Relaxed crystal structures

HfCrB4 (Pbam), relaxed in r2SCAN:
{"group": "Pbam", "cell": {"a": 5.801, "b": 11.215, "c": 3.278}, "sites": [["Hf", "4g", 0.128, 0.1496, 0], ["Cr", "4g", 0.1324, 0.4124, 0], ["B", "4h", 0.2914, 0.313, 0.5], ["B", "4h", 0.3675, 0.468, 0.5], ["B", "4h", 0.3843, 0.048, 0.5], ["B", "4h", 0.4765, 0.1941, 0.5]]}
